Relaxed crystal structures

Zr2OsPtSb2 (P-4m2), relaxed in r2SCAN:
{"group": "P-4m2", "cell": {"a": 4.491, "c": 6.373}, "sites": [["Os", "1a", 0, 0, 0], ["Pt", "1c", 0.5, 0.5, 0.5], ["Zr", "2g", 0, 0.5, 0.2498], ["Sb", "2g", 0, 0.5, 0.76]]}

Zr2NiOsSb2 (P-4m2), relaxed in r2SCAN:
{"group": "P-4m2", "cell": {"a": 4.405, "c": 6.241}, "sites": [["Os", "1a", 0, 0, 0], ["Ni", "1c", 0.5, 0.5, 0.5], ["Zr", "2g", 0, 0.5, 0.2577], ["Sb", "2g", 0, 0.5, 0.7486]]}

Zr3Os2AuSb3 (Imm2), relaxed in PBEsol:
{"group": "Imm2", "cell": {"a": 4.493, "b": 13.406, "c": 6.366}, "sites": [["Au", "2a", 0, 0, 0], ["Os", "4d", 0, 0.334, 0.0067], ["Zr", "2b", 0, 0.5, 0.2484], ["Zr", "4d", 0, 0.1693, 0.2567], ["Sb", "2b", 0, 0.5, 0.7688], ["Sb", "4d", 0, 0.1734, 0.745]]}

Zr2OsPtSb2 (P-4m2), relaxed in PBEsol:
{"group": "P-4m2", "cell": {"a": 4.462, "c": 6.333}, "sites": [["Os", "1a", 0, 0, 0], ["Pt", "1c", 0.5, 0.5, 0.5], ["Zr", "2g", 0, 0.5, 0.2499], ["Sb", "2g", 0, 0.5, 0.7595]]}

Zr2Ir2GeTe (P-4m2), relaxed in PBEsol:
{"group": "P-4m2", "cell": {"a": 4.392, "c": 6.184}, "sites": [["Ge", "1a", 0, 0, 0], ["Te", "1c", 0.5, 0.5, 0.5], ["Zr", "1b", 0.5, 0.5, 0], ["Zr", "1d", 0, 0, 0.5], ["Ir", "2g", 0, 0.5, 0.2486]]}

Zr2Rh2GeTe (P-4m2), relaxed in PBEsol:
{"group": "P-4m2", "cell": {"a": 4.359, "c": 6.141}, "sites": [["Ge", "1a", 0, 0, 0], ["Te", "1c", 0.5, 0.5, 0.5], ["Zr", "1b", 0.5, 0.5, 0], ["Zr", "1d", 0, 0, 0.5], ["Rh", "2g", 0, 0.5, 0.2508]]}

Zr2RhIrGeTe (Pmm2), relaxed in r2SCAN:
{"group": "Pmm2", "cell": {"a": 4.414, "b": 4.397, "c": 6.203}, "sites": [["Ge", "1a", 0, 0, 0], ["Zr", "1a", 0, 0, 0.5028], ["Te", "1d", 0.5, 0.5, 0.5018], ["Zr", "1d", 0.5, 0.5, -0.0001], ["Ir", "1b", 0, 0.5, 0.2489], ["Rh", "1c", 0.5, 0, 0.7496]]}

Zr2OsPtSb2 (I-42d), relaxed in r2SCAN:
{"group": "I-42d", "cell": {"a": 6.363, "c": 12.701}, "sites": [["Os", "4a", 0, 0, 0], ["Pt", "4b", 0, 0, 0.5], ["Sb", "8d", 0.2397, 0.25, 0.125], ["Zr", "8d", 0.751, 0.25, 0.125]]}

Zr2OsPtSb2 (P21/m), relaxed in r2SCAN:
{"group": "P2_1/m", "cell": {"a": 7.036, "b": 4.263, "c": 7.829, "beta": 87.66}, "sites": [["Zr", "2e", 0.0138, 0.25, 0.7118], ["Zr", "2e", 0.5249, 0.25, 0.8144], ["Os", "2e", 0.1305, 0.25, 0.0673], ["Pt", "2e", 0.6337, 0.25, 0.4334], ["Sb", "2e", 0.7545, 0.25, 0.1089], ["Sb", "2e", 0.2471, 0.25, 0.3874]]}
